Relaxed surfaces of HgSe (P1)

Miller indices refer to the conventional cell with roughly a = 12.3 Å, b = 4.3 Å, c = 21.3 Å, alpha = 89.2°, beta = 89.6°, gamma = 89.4°. A slab's termination, or an adsorbate's site, needn't be the most stable one. Unless it was free, the lattice is the bulk crystal's, which may come from another functional.

A (001) slab (19 Hg and 19 Se atoms), relaxed in r2SCAN+rVV10 with the first 23 atoms held:
38
Lattice="4.2492 0 0 0.1203 12.3344 0 0 0 33.7407" pbc="T T F"
Se 2.532 4.905 11.409
Se 2.654 11.043 11.449
Hg 0.488 0.171 12.115
Hg 0.466 6.342 12.062
Hg 2.231 3.351 13.439
Hg 2.169 9.448 13.399
Se 0.191 1.857 14.04
Se 0.182 7.95 14.061
Se 2.655 11.04 15.72
Se 2.888 4.855 15.783
Hg 0.479 0.184 16.272
Hg 1.046 6.535 16.32
Hg 1.97 3.272 17.544
Hg 2.3 9.76 17.957
Se 0.308 8.095 18.201
Se 0.114 1.74 18.319
Se 2.715 4.923 19.877
Se 3.105 10.99 20.205
Hg 0.726 6.549 20.377
Hg 1.208 0.477 20.494
Hg 2.316 9.404 22.149
Hg 2.91 4.38 22.309
Se 0.703 2.107 22.434
Se 2.393 4.908 7.065
Se 2.462 11.103 7.051
Hg 0.264 6.087 8.041
Hg 0.343 12.268 8.043
Hg 2.259 3.238 9.024
Hg 2.345 9.428 9.005
Se 0.256 8.027 9.734
Se 0.177 1.84 9.769
Se 0.304 7.816 22.591
Hg 3.419 0.484 23.506
Se 1.997 11.103 24.403
Se 2.928 4.551 24.789
Hg 0.792 6.136 25.064
Hg 3.331 9.347 25.686
Se 0.989 8.108 26.71

A (010) slab (57 Hg and 57 Se atoms), relaxed in r2SCAN+rVV10 with the first 38 atoms held:
114
Lattice="12.3349 0 0 0.2013 21.2017 0 0 0 25.7855" pbc="T T F"
Se 1.623 10.713 11.318
Se 7.7 15.006 11.348
Se 7.832 6.457 11.43
Se 1.726 2.219 11.475
Se 1.74 6.437 11.499
Se 7.979 10.599 11.453
Hg 6.104 0.219 11.603
Se 7.877 2.127 11.655
Hg 12.406 8.676 11.749
Hg 12.197 0.497 11.77
Hg 6.228 4.466 11.78
Hg 6.438 12.785 11.832
Se 1.996 14.841 11.802
Hg 6.023 17.415 11.768
Hg 0.057 4.52 11.86
Se 8.021 19.084 11.978
Hg 6.426 8.737 12.253
Hg 0.371 12.915 12.37
Se 11.017 16.837 12.947
Hg 3.173 9.984 13.177
Hg 9.307 14.595 13.35
Hg 9.351 5.844 13.419
Hg 9.663 10.404 13.434
Hg 3.17 1.485 13.507
Hg 3.254 5.887 13.539
Hg 9.276 1.467 13.759
Se 10.947 8.176 13.831
Se 4.831 12.335 13.848
Se 4.954 20.724 13.795
Se 4.811 3.865 13.875
Se 10.95 3.907 13.937
Se 4.454 17.251 13.93
Se 11.238 20.765 13.901
Hg 4.289 14.771 13.988
Se 4.764 8.246 14.123
Se 10.902 12.671 14.171
Hg 9.449 18.256 14.36
Hg 0.436 15.975 14.468
Se 8.008 6.231 7.045
Se 7.863 10.205 7.02
Se 1.587 10.484 7.017
Se 7.854 14.483 6.987
Se 1.813 2.098 7.109
Se 1.797 6.206 7.086
Se 7.503 1.384 7.302
Hg 7.311 3.851 7.464
Se 7.963 18.691 7.467
Se 1.66 14.895 7.604
Hg 0.494 8.302 7.936
Hg 6.691 12.391 7.92
Hg 0.447 4.301 8.101
Hg 6.602 16.423 8.103
Hg 6.644 8.194 8.176
Hg 0.615 12.655 8.162
Hg 0.202 0.687 8.281
Hg 6.2 20.05 8.496
Se 10.911 16.755 8.689
Hg 3.319 10.132 8.837
Hg 9.535 10.492 8.938
Hg 9.468 14.508 9.094
Hg 3.538 1.993 9.158
Hg 9.493 5.926 9.183
Hg 3.315 5.993 9.221
Hg 3.631 14.531 9.246
Hg 9.001 1.265 9.35
Se 5.052 4.075 9.388
Se 10.859 8.224 9.578
Se 4.597 16.977 9.599
Se 10.858 3.763 9.683
Se 4.807 12.269 9.661
Se 11.124 20.658 9.684
Se 4.739 8.237 9.867
Se 10.934 12.472 9.881
Hg 9.207 18.151 9.949
Se 4.343 20.785 9.985
Hg 0.434 15.829 10.084
Se 1.582 10.816 15.557
Se 7.687 15.045 15.649
Se 7.924 6.545 15.715
Se 7.971 10.64 15.745
Hg 6.21 17.779 15.684
Se 1.692 6.419 15.756
Hg 0.039 0.654 15.878
Se 7.644 1.826 15.884
Hg 6.617 4.263 15.858
Se 2.06 14.727 15.907
Se 2.146 2.109 15.966
Hg 0.117 8.679 16.023
Hg 0.411 4.075 16.057
Hg 6.312 12.752 16.11
Hg 5.381 21.002 16.233
Se 8.204 19.134 16.373
Hg 6.455 8.687 16.553
Hg 0.341 12.991 16.686
Hg 3.352 10.182 17.198
Hg 9.379 14.11 17.161
Hg 9.58 2.529 17.297
Hg 3.621 6.105 17.325
Hg 9.908 6.343 17.332
Hg 9.839 10.395 17.468
Se 11.671 16.886 17.474
Hg 1.809 17.144 17.718
Hg 11.14 19.272 17.779
Hg 4.502 14.955 18.133
Se 11.16 4.265 18.234
Se 4.257 17.427 18.163
Se 11.211 0.456 18.261
Se 11.205 8.431 18.331
Se 4.911 12.529 18.284
Hg 4.835 2.324 18.426
Se 5.459 4.719 18.376
Se 4.729 8.499 18.428
Se 10.897 12.706 18.517
Se 4.976 21.093 18.671

A (100) slab (38 Hg and 38 Se atoms), relaxed in r2SCAN+rVV10 with the first 30 atoms held:
76
Lattice="8.4985 0 0 -0.5268 21.1961 0 0 0 26.5908" pbc="T T F"
Se 3.626 6.205 11.567
Se 7.875 6.205 11.567
Se 0.111 2.141 11.843
Se 4.36 2.141 11.843
Se 3.498 14.752 11.779
Se 7.747 14.752 11.779
Se 3.624 10.61 11.886
Se 7.874 10.61 11.886
Se 3.616 19.085 11.863
Se 7.865 19.085 11.863
Hg 1.383 6.65 13.159
Hg 5.632 6.65 13.159
Hg 1.467 19.785 13.248
Hg 5.716 19.785 13.248
Hg 2.485 3.014 13.256
Hg 6.734 3.014 13.256
Hg 1.236 15.4 13.284
Hg 5.485 15.4 13.284
Hg 1.367 10.839 13.554
Hg 5.616 10.839 13.554
Se 2.172 8.579 14.763
Se 6.421 8.579 14.763
Se 1.052 4.383 14.85
Se 5.302 4.383 14.85
Se 1.721 13.064 14.854
Se 5.971 13.064 14.854
Se 1.721 17.334 14.897
Se 5.97 17.334 14.897
Se 2.106 0.478 15.025
Se 6.355 0.478 15.025
Se 6.029 3.7 8.157
Se 1.746 4.021 8.162
Hg 6.01 10.756 8.227
Hg 5.92 6.118 8.34
Hg 1.648 6.469 8.303
Hg 1.683 14.984 8.412
Se 2.003 0.486 8.515
Se 1.508 8.942 8.479
Se 1.786 12.53 8.487
Se 6.037 13.171 8.533
Hg 5.757 19.14 8.452
Se 5.787 16.69 8.558
Se 1.548 17.434 8.644
Se 6.248 0.357 8.753
Se 5.725 8.465 9.084
Hg 3.626 3.477 9.815
Hg 8.052 3.612 9.827
Hg -0.417 21.03 10.057
Hg 3.346 21.003 10.057
Hg -0.177 12.585 10.228
Hg 4.015 12.587 10.194
Hg 7.96 16.846 10.202
Hg 3.716 16.876 10.236
Hg 3.23 8.476 10.475
Hg 8.285 8.474 10.458
Hg 7.935 20.645 16.198
Hg 3.684 20.67 16.201
Hg 8.127 12.588 16.416
Hg 3.844 12.682 16.397
Hg -0.387 16.695 16.388
Hg 3.888 16.758 16.405
Hg 0.216 8.233 16.479
Hg 2.51 5.395 16.62
Hg 6.738 5.338 16.663
Hg 4.657 8.374 16.683
Se 7.931 10.488 17.974
Se -0.004 6.271 18.129
Se 4.228 6.315 18.143
Se 4.321 10.696 18.085
Se 3.451 14.859 18.146
Se 7.679 18.996 18.149
Hg 1.878 10.54 18.168
Se -0.162 14.796 18.161
Se 4.061 19.062 18.168
Hg 5.896 14.79 18.321
Hg 1.621 18.938 18.325

A (011) slab (57 Hg and 57 Se atoms), relaxed in r2SCAN+rVV10 with the first 50 atoms held:
114
Lattice="12.3349 0 0 0.1599 21.5199 0 0 0 28.1533" pbc="T T F"
Se 1.726 0.603 11.524
Hg 12.357 20.377 11.473
Hg 9.266 13.101 11.62
Se 7.877 0.478 11.682
Se 4.789 10.787 11.662
Se 10.975 15.378 11.667
Se 10.86 11.053 12.045
Hg 6.228 2.746 12.266
Se 7.832 4.767 12.317
Hg 4.248 13.148 12.28
Hg 0.057 2.783 12.356
Se 1.74 4.734 12.381
Se 4.413 15.591 12.713
Se 1.623 8.962 13.047
Hg 0.395 14.233 12.988
Hg 0.071 6.879 13.067
Se 7.979 8.823 13.157
Hg 9.407 16.491 13.333
Se 4.913 19.022 13.266
Se 11.196 19.041 13.378
Hg 3.33 21.003 13.371
Hg 6.426 6.839 13.573
Hg 9.436 20.935 13.614
Se 7.7 13.164 13.924
Hg 6.438 10.891 13.96
Hg 9.351 3.773 14.145
Se 4.811 1.743 14.202
Se 10.95 1.772 14.27
Hg 3.254 3.792 14.271
Se 1.996 12.913 14.336
Hg 0.371 10.912 14.512
Hg 3.173 7.879 14.726
Hg 6.023 15.442 14.811
Se 10.947 5.978 15.01
Hg 9.663 8.241 15.06
Se 4.764 5.989 15.309
Se 8.021 17.037 15.346
Hg 6.306 19.401 15.44
Hg 12.399 19.642 15.658
Se 1.927 21.388 15.709
Se 4.831 10.051 15.847
Hg 9.307 12.366 15.805
Se 11.017 14.643 15.852
Se 8.078 21.262 15.867
Se 10.902 10.317 16.23
Hg 0.099 2.048 16.541
Hg 6.269 2.01 16.451
Se 7.874 4.031 16.502
Hg 4.289 12.412 16.465
Se 1.782 3.998 16.565
Se 1.761 1.307 7.112
Se 8.08 1.313 7.24
Se 10.89 15.962 7.29
Se 1.884 5.438 7.939
Se 7.915 5.494 7.947
Hg 0.248 21.252 7.962
Hg 6.514 21.254 7.966
Hg 0.551 3.326 8.479
Hg 6.693 3.322 8.469
Se 7.906 9.537 8.715
Se 1.499 9.66 8.755
Hg 0.116 14.809 8.79
Se 4.824 19.828 9.002
Hg 0.484 7.27 9.146
Hg 9.465 16.821 9.107
Se 10.991 19.841 9.177
Hg 3.152 0.44 9.254
Hg 6.67 7.344 9.372
Hg 9.313 0.5 9.488
Se 7.667 13.805 9.654
Se 4.739 2.642 9.972
Se 10.939 2.71 10.027
Hg 9.403 4.854 10.004
Hg 6.662 11.454 10.003
Hg 3.28 4.856 10.111
Se 1.852 13.64 10.09
Hg 3.172 8.817 10.445
Hg 0.475 11.49 10.411
Hg 9.494 9.221 10.726
Se 10.887 6.94 10.802
Se 8.008 17.719 10.909
Se 4.778 6.91 11.055
Hg 6.442 15.611 11.138
Hg 6.27 20.062 11.361
Se 4.725 14.782 16.971
Se 4.473 18.362 16.985
Se 1.618 8.279 17.203
Hg 0.449 13.508 17.155
Hg 0.204 6.098 17.346
Se 7.994 8.029 17.331
Hg 10.01 20.565 17.53
Hg 4.129 20.743 17.531
Hg 9.6 15.932 17.568
Se 11.319 18.411 17.637
Hg 6.452 5.997 17.797
Hg 6.484 10.175 18.023
Hg 9.764 3.35 18.095
Se 7.809 12.482 18.174
Hg 3.658 3.492 18.259
Se 11.034 1.202 18.593
Se 4.959 1.313 18.625
Se 2.029 12.247 18.568
Hg 3.533 7.794 18.801
Hg 0.449 10.285 18.781
Hg 9.885 7.427 18.959
Se 11.139 5.261 19.387
Hg 9.435 11.077 19.368
Se 8.299 16.646 19.538
Se 4.687 5.541 19.571
Hg 6.343 15.147 19.693
Se 5.175 9.384 20.19
Se 10.961 9.44 20.42
Hg 4.681 11.826 20.423
Se 4.386 14.183 20.921

A (011) slab (95 Hg and 95 Se atoms), relaxed in r2SCAN+rVV10 with the first 50 atoms held:
190
Lattice="12.3349 0 0 0.1599 21.5199 0 0 0 36.5231" pbc="T T F"
Hg 12.399 19.642 15.658
Se 1.927 21.388 15.709
Se 4.831 10.051 15.847
Hg 9.307 12.366 15.805
Se 11.017 14.643 15.852
Se 8.078 21.262 15.867
Se 10.902 10.317 16.23
Hg 0.099 2.048 16.541
Hg 6.269 2.01 16.451
Se 7.874 4.031 16.502
Hg 4.289 12.412 16.465
Se 1.782 3.998 16.565
Se 4.454 14.855 16.898
Se 1.664 8.226 17.231
Hg 0.436 13.498 17.173
Hg 0.112 6.144 17.252
Se 8.02 8.087 17.341
Hg 9.449 15.755 17.517
Se 4.954 18.286 17.451
Se 11.238 18.306 17.563
Hg 3.371 20.267 17.556
Hg 6.468 6.104 17.758
Hg 9.478 20.199 17.799
Hg 6.479 10.155 18.145
Se 7.742 12.428 18.109
Hg 9.392 3.037 18.33
Se 4.852 1.008 18.387
Se 10.991 1.036 18.455
Hg 3.296 3.057 18.456
Se 2.037 12.177 18.521
Hg 0.412 10.177 18.697
Hg 3.214 7.144 18.91
Hg 6.064 14.707 18.995
Se 10.988 5.242 19.194
Hg 9.705 7.505 19.245
Se 4.806 5.254 19.494
Se 8.063 16.302 19.531
Hg 6.347 18.666 19.625
Hg 12.44 18.907 19.843
Se 1.968 20.652 19.894
Se 4.872 9.316 20.032
Hg 9.349 11.63 19.99
Se 11.058 13.908 20.037
Se 8.119 20.527 20.052
Se 10.943 9.582 20.415
Hg 6.311 1.275 20.636
Hg 0.14 1.313 20.726
Se 7.915 3.296 20.687
Hg 4.331 11.677 20.65
Se 1.823 3.263 20.75
Se 1.794 1.231 7.152
Se 8.099 1.24 7.237
Se 10.875 16.02 7.312
Se 1.824 5.375 7.868
Se 7.916 5.426 7.885
Hg 0.279 21.19 8.024
Hg 6.552 21.182 8.009
Hg 0.567 3.223 8.518
Hg 6.733 3.238 8.48
Se 7.902 9.526 8.668
Se 1.538 9.578 8.672
Hg 12.408 14.823 8.806
Se 4.825 19.78 9.031
Hg 9.451 16.851 9.142
Hg 0.495 7.205 9.169
Se 10.968 19.844 9.24
Hg 3.235 0.468 9.307
Hg 6.721 7.311 9.319
Hg 9.393 0.604 9.516
Se 7.753 13.676 9.575
Hg 3.449 4.838 9.841
Hg 9.552 4.854 9.813
Se 4.809 2.606 10.041
Hg 6.635 11.391 10.055
Se 1.796 13.629 10.106
Se 11.004 2.707 10.156
Hg 0.505 11.386 10.29
Hg 3.263 8.823 10.363
Hg 9.576 9.19 10.595
Se 10.92 6.907 10.841
Se 4.806 6.857 10.977
Se 7.956 17.623 10.97
Hg 6.48 15.357 11.058
Hg 6.27 19.959 11.351
Se 1.717 0.581 11.541
Hg 12.322 20.384 11.532
Se 7.808 0.418 11.634
Se 4.778 10.736 11.695
Hg 9.314 13.133 11.659
Se 10.961 15.376 11.699
Se 10.885 11.031 11.948
Se 1.858 4.728 12.241
Se 7.899 4.72 12.208
Hg 4.049 13.054 12.358
Hg 6.335 2.721 12.471
Hg 0.207 2.854 12.65
Se 4.469 15.527 12.614
Hg 0.404 14.136 12.919
Se 8.026 8.757 13.046
Se 1.665 8.915 12.97
Hg 0.233 6.754 13.146
Hg 9.4 16.533 13.333
Se 4.887 18.959 13.29
Se 11.159 19.04 13.377
Hg 3.317 20.96 13.442
Hg 6.533 6.729 13.534
Hg 9.369 20.911 13.621
Se 7.685 13.108 13.885
Hg 6.566 10.755 14.04
Se 4.746 1.753 14.202
Se 10.911 1.768 14.244
Hg 9.351 3.853 14.209
Hg 3.287 3.915 14.321
Se 1.966 12.828 14.328
Hg 0.376 10.745 14.471
Hg 3.196 7.972 14.782
Hg 5.995 15.423 14.863
Se 10.947 6.006 14.984
Hg 9.633 8.281 15.065
Se 4.803 6.033 15.264
Se 7.988 17.04 15.314
Hg 6.299 19.397 15.509
Se 4.536 14.112 21.064
Se 1.696 7.519 21.376
Hg 0.469 12.8 21.385
Se 4.835 17.516 21.418
Hg 0.179 5.4 21.456
Se 8.025 7.363 21.515
Hg 9.79 15.545 21.671
Se 11.469 17.747 21.941
Hg 3.307 19.508 21.888
Hg 6.529 5.336 21.952
Hg 9.51 19.416 22.012
Se 7.782 11.65 22.244
Hg 6.477 9.425 22.399
Se 10.906 0.344 22.525
Se 4.906 0.283 22.566
Hg 9.593 2.594 22.567
Hg 3.359 2.345 22.684
Se 2.107 11.48 22.699
Hg 0.494 9.505 22.917
Hg 3.206 6.367 23.039
Hg 6.182 13.84 23.217
Hg 9.74 6.69 23.346
Se 11.188 4.556 23.503
Se 8.147 15.556 23.636
Se 4.825 4.533 23.658
Hg 6.016 17.257 23.786
Se 7.901 19.429 24.142
Se 4.771 8.677 24.214
Hg 9.409 10.949 24.155
Se 11.064 13.175 24.242
Se 2.4 19.985 24.32
Se 10.954 8.814 24.495
Hg 0.159 0.081 24.7
Hg 6.671 0.275 24.684
Se 7.952 2.559 24.838
Se 1.7 2.347 24.879
Hg 4.312 11.062 24.978
Hg 0.96 18.093 25.058
Se 4.804 13.444 25.372
Se 8.041 6.426 25.629
Se 1.753 6.647 25.602
Hg 0.469 12.023 25.575
Hg 9.948 18.799 25.576
Se 4.399 16.957 25.777
Hg 9.567 14.325 25.942
Hg 0.459 4.458 26.046
Se 11.475 16.848 26.144
Hg 6.506 4.398 26.232
Hg 9.851 1.672 26.333
Hg 6.556 8.579 26.256
Hg 4.775 19.31 26.347
Hg 3.656 1.757 26.371
Se 7.869 10.925 26.49
Se 11.176 20.992 26.772
Hg 0.512 8.678 26.934
Se 2.029 10.739 26.975
Se 5.403 0.046 27.091
Hg 3.7 6.236 27.225
Hg 9.928 5.832 27.28
Hg 9.498 9.498 27.651
Se 11.103 3.627 27.787
Se 8.294 15.209 27.839
Se 4.668 3.882 27.87
Hg 6.348 13.669 27.966
Se 5.344 7.855 28.53
Se 11.044 7.869 28.668
Hg 4.807 10.283 28.745
Se 4.457 12.634 29.251

A (010) slab (57 Hg and 57 Se atoms), relaxed in r2SCAN+rVV10 with the first 56 atoms held:
114
Lattice="12.3349 0 0 0.2013 21.2017 0 0 0 28.1071" pbc="T T F"
Se 10.975 16.732 11.318
Hg 3.131 9.879 11.548
Hg 9.266 14.49 11.721
Hg 9.309 5.738 11.79
Hg 9.622 10.299 11.805
Hg 3.128 1.38 11.878
Hg 3.213 5.782 11.91
Hg 9.235 1.361 12.13
Se 4.77 3.76 12.246
Se 10.905 8.07 12.202
Se 4.789 12.229 12.219
Se 4.913 20.619 12.165
Se 10.908 3.801 12.307
Se 4.413 17.146 12.301
Se 11.196 20.66 12.272
Hg 4.248 14.666 12.359
Se 4.723 8.141 12.494
Se 10.86 12.566 12.542
Hg 9.407 18.151 12.731
Hg 0.395 15.87 12.839
Se 1.623 10.713 13.936
Se 7.832 6.457 14.049
Se 7.7 15.006 13.967
Se 1.726 2.219 14.094
Se 1.74 6.437 14.118
Se 7.979 10.599 14.072
Hg 6.104 0.219 14.222
Se 7.877 2.127 14.274
Hg 12.197 0.497 14.388
Hg 6.228 4.466 14.398
Hg 12.406 8.676 14.368
Se 1.996 14.841 14.42
Hg 6.023 17.415 14.387
Hg 0.057 4.52 14.479
Hg 6.438 12.785 14.451
Se 8.021 19.084 14.597
Hg 6.426 8.737 14.871
Hg 0.371 12.915 14.988
Se 11.017 16.837 15.565
Hg 3.173 9.984 15.796
Hg 9.351 5.844 16.038
Hg 9.307 14.595 15.968
Hg 3.17 1.485 16.126
Hg 9.663 10.404 16.053
Hg 3.254 5.887 16.157
Hg 9.276 1.467 16.377
Se 10.947 8.176 16.45
Se 4.954 20.724 16.413
Se 4.811 3.865 16.494
Se 4.831 12.335 16.467
Se 4.454 17.251 16.549
Se 11.238 20.765 16.52
Se 10.95 3.907 16.555
Hg 4.289 14.771 16.607
Se 4.764 8.246 16.741
Se 10.902 12.671 16.789
Se 10.961 16.722 6.986
Hg 12.469 15.704 8.639
Hg 9.457 17.745 8.635
Se 1.81 2.07 9.657
Se 1.855 6.173 9.669
Se 7.853 6.234 9.704
Se 7.996 10.298 9.729
Se 1.547 10.489 9.667
Se 7.665 14.702 9.651
Se 8.106 1.957 9.762
Se 1.827 14.696 10.117
Se 7.905 18.849 10.221
Hg 0.479 8.248 10.504
Hg 6.735 12.418 10.52
Hg 6.687 4.121 10.581
Hg 6.435 0.373 10.659
Hg 0.135 0.646 10.715
Hg 0.447 4.308 10.668
Hg 6.645 8.36 10.81
Hg 6.439 16.701 10.76
Hg 0.481 12.616 10.855
Hg 9.538 18.503 16.953
Hg 0.422 15.952 17.087
Se 1.593 10.796 18.155
Se 1.645 6.367 18.319
Se 7.855 6.503 18.287
Se 7.969 10.547 18.338
Se 7.767 15.006 18.267
Se 7.78 1.934 18.523
Se 2.189 2.322 18.519
Hg 6.516 4.257 18.639
Hg 0.213 8.657 18.716
Hg 6.394 12.742 18.697
Se 2.007 14.996 18.716
Hg 0.266 4.087 18.806
Hg 6.322 20.947 18.756
Hg 5.941 17.578 18.857
Se 8.137 18.964 18.997
Hg 6.446 8.647 19.239
Hg 0.46 13.086 19.321
Hg 0.67 0.57 19.415
Hg 9.401 13.878 19.72
Hg 3.443 10.353 19.826
Hg 9.795 6.023 19.903
Hg 3.57 6.094 19.932
Hg 9.941 1.628 20.026
Hg 9.871 10.187 20.02
Se 11.311 20.614 20.441
Se 4.467 20.89 20.565
Hg 4.47 2.118 20.668
Se 10.973 3.963 20.838
Hg 4.581 14.764 20.787
Se 11.14 8.164 20.866
Se 5.057 12.319 20.894
Se 4.442 17.181 20.893
Se 5.234 4.483 21.002
Se 4.641 8.406 21.001
Se 10.955 12.494 21.046

A (001) slab (19 Hg and 19 Se atoms), relaxed in r2SCAN+rVV10 with the first 22 atoms held:
38
Lattice="4.2492 0 0 0.1203 12.3344 0 0 0 33.7492" pbc="T T F"
Se 2.888 4.855 11.444
Se 2.655 11.04 11.381
Hg 0.479 0.184 11.932
Hg 1.046 6.535 11.981
Hg 1.97 3.272 13.205
Hg 2.3 9.76 13.618
Se 0.308 8.095 13.862
Se 0.114 1.74 13.98
Se 2.715 4.923 15.538
Se 3.105 10.99 15.866
Hg 0.726 6.549 16.038
Hg 1.208 0.477 16.155
Hg 2.316 9.404 17.81
Hg 2.91 4.38 17.97
Se 0.703 2.107 18.094
Se 0.31 7.816 18.27
Hg 3.382 0.522 19.162
Se 1.986 11.116 20.061
Se 2.915 4.545 20.451
Hg 0.773 6.134 20.668
Hg 3.418 9.534 21.445
Se 1.044 8.13 22.331
Se 2.464 4.914 6.982
Se 2.563 11.069 7.037
Hg 0.353 6.094 7.941
Hg 0.437 12.274 7.99
Hg 2.343 3.35 9.037
Hg 2.275 9.451 9.018
Se 0.265 1.884 9.67
Se 0.244 7.977 9.689
Se 2.979 11.375 23.924
Se 2.755 5.099 23.955
Hg 0.588 6.426 24.795
Hg 0.697 0.193 24.962
Hg 2.855 9.384 25.588
Hg 2.984 3.224 25.657
Se 0.75 8.264 26.609
Se 0.813 2.052 26.697

A (-213) slab (76 Hg and 76 Se atoms), relaxed in r2SCAN+rVV10 with the first 58 atoms held:
152
Lattice="15.0472 0 0 -6.8391 23.4916 0 0 0 26.5209" pbc="T T F"
Se 1.668 13.611 10.943
Hg -0.532 14.737 11.06
Se -0.072 6.066 11.16
Se -2.826 15.655 11.226
Hg 0.621 11.28 11.322
Hg 4.794 13.28 11.347
Se 7.605 6.015 11.413
Hg 11.006 13.084 11.385
Se -0.887 22.882 11.452
Hg 5.205 20.612 11.559
Se 6.723 22.728 11.551
Hg -2.283 20.78 11.844
Hg 1.442 21.81 11.877
Se 11.217 8.407 12.016
Se 3.463 8.514 12.065
Hg -5.991 21.684 12.085
Hg 2.397 6.153 12.256
Hg 5.782 7.537 12.312
Se 4.932 15.557 12.335
Se 9.876 0.705 12.381
Se 2.364 0.712 12.459
Hg -1.324 7.894 12.524
Hg 10.361 6.063 12.557
Se 7.562 9.787 13.016
Se 9.233 17.299 13.052
Hg 7.442 15.401 13.166
Se 6.037 3.153 13.359
Se 13.46 3.178 13.355
Hg 12.305 0.877 13.534
Se 0.145 9.942 13.453
Se 5.317 18.832 13.542
Hg 4.825 0.894 13.619
Se -2.05 18.857 13.58
Hg -3.303 16.007 13.699
Hg 0.779 2.248 13.765
Hg 8.43 2.259 13.836
Hg 10.19 9.84 14.063
Se 4.102 12.109 14.085
Se 10.99 12.315 14.063
Hg 1.902 13.235 14.203
Se 2.362 4.564 14.302
Se -0.393 14.153 14.369
Hg 3.054 9.778 14.465
Hg -1.607 11.582 14.528
Hg 7.228 11.778 14.489
Se 10.039 4.513 14.556
Se 1.547 21.38 14.595
Hg 7.639 19.11 14.701
Se -5.89 21.226 14.694
Hg 0.151 19.278 14.986
Hg 3.875 20.308 15.02
Se -1.396 6.905 15.159
Se 5.897 7.012 15.208
Hg -3.557 20.182 15.227
Hg 4.831 4.651 15.399
Hg 8.216 6.035 15.454
Se 7.366 14.055 15.478
Se 5.471 22.694 15.523
Se 11.01 13.737 6.304
Se 1.241 6.11 6.911
Se 8.714 6.207 7.012
Hg 8.861 14.604 7.24
Se 7.931 22.052 7.182
Se 6.473 15.282 7.352
Se 12.652 7.85 7.713
Se 0.207 21.024 7.831
Hg 7.966 4.077 7.925
Se -0.77 15.018 7.907
Se 10.891 0.544 7.964
Se 3.432 0.78 7.972
Hg 0.52 4.05 8.003
Se 5.227 7.889 7.954
Hg -2.843 16.386 7.998
Se 3.448 17.467 7.985
Hg 1.293 16.352 8.141
Se 9.959 17.425 8.061
Hg 3.47 6.047 8.244
Hg -3.112 12.636 8.266
Hg 10.974 6.061 8.391
Hg 5.862 13.164 8.364
Hg 7.332 20.015 8.448
Hg -1.35 22.846 8.36
Hg 2.39 22.135 8.465
Hg -4.902 22.242 8.623
Se 8.718 9.927 8.759
Hg 3.309 9.241 8.903
Se 0.948 10.042 8.93
Hg -0.077 7.628 9.008
Hg 6.295 23.237 8.983
Se 7.24 2.074 9.156
Hg 11.179 9.347 9.239
Hg 7.673 7.582 9.269
Se -0.124 2.125 9.395
Se 5.183 11.298 9.859
Hg 9.878 1.803 10.032
Hg 4.591 16.702 10.06
Hg 2.729 1.933 10.216
Se 6.754 18.488 10.235
Se 3.578 4.455 10.342
Se -2.335 11.425 10.29
Se 10.903 4.366 10.371
Se -4.504 20.405 10.429
Hg 9.385 17.413 10.516
Se 2.903 20.292 10.467
Hg 6.102 3.831 10.722
Hg 13.411 3.814 10.667
Hg 8.038 11.3 10.89
Se 8.562 13.835 10.942
Hg 12.618 4.601 15.646
Se -1.995 22.739 15.679
Hg 1.123 6.345 15.802
Hg 9.869 13.906 16.085
Se 10.206 8.313 16.218
Se -3.315 15.733 16.227
Se 8.85 1.214 16.403
Se 0.821 1.401 16.456
Hg 3.362 1.092 16.643
Se 2.317 8.635 16.676
Hg -0.404 14.804 16.837
Se 7.53 17.364 16.798
Hg 11.85 1.196 16.897
Hg 4.858 8.834 16.947
Hg 7.985 22.339 16.875
Hg -4.977 17.61 17.018
Se -0.045 17.641 17.009
Hg 0.489 22.601 16.991
Se -1.51 10.831 17.194
Hg -1.953 8.265 17.432
Se 6.662 10.546 17.362
Hg 4.69 12.067 17.392
Hg 9.928 10.402 17.482
Se 5.01 3.058 17.555
Hg 8.344 3.297 17.6
Hg 0.81 11.704 17.558
Hg 2.136 18.707 17.634
Se 4.161 20.08 17.745
Hg -0.141 3.397 17.785
Se 2.645 13.336 17.873
Se -4.058 19.899 17.852
Se 12.242 3.408 17.97
Hg 6.884 19.45 18.099
Hg 3.08 4.429 18.241
Hg -1.63 20.085 18.344
Se 8.036 5.594 18.445
Se 0.943 5.56 18.628
Se 9.79 12.606 18.594
Hg 10.423 6.186 18.842
Hg -2.84 13.208 18.835
Se 0.5 21.11 19.038
Se 7.508 21.606 19.213
Se -0.678 14.269 19.291
Se 12.676 6.859 19.503
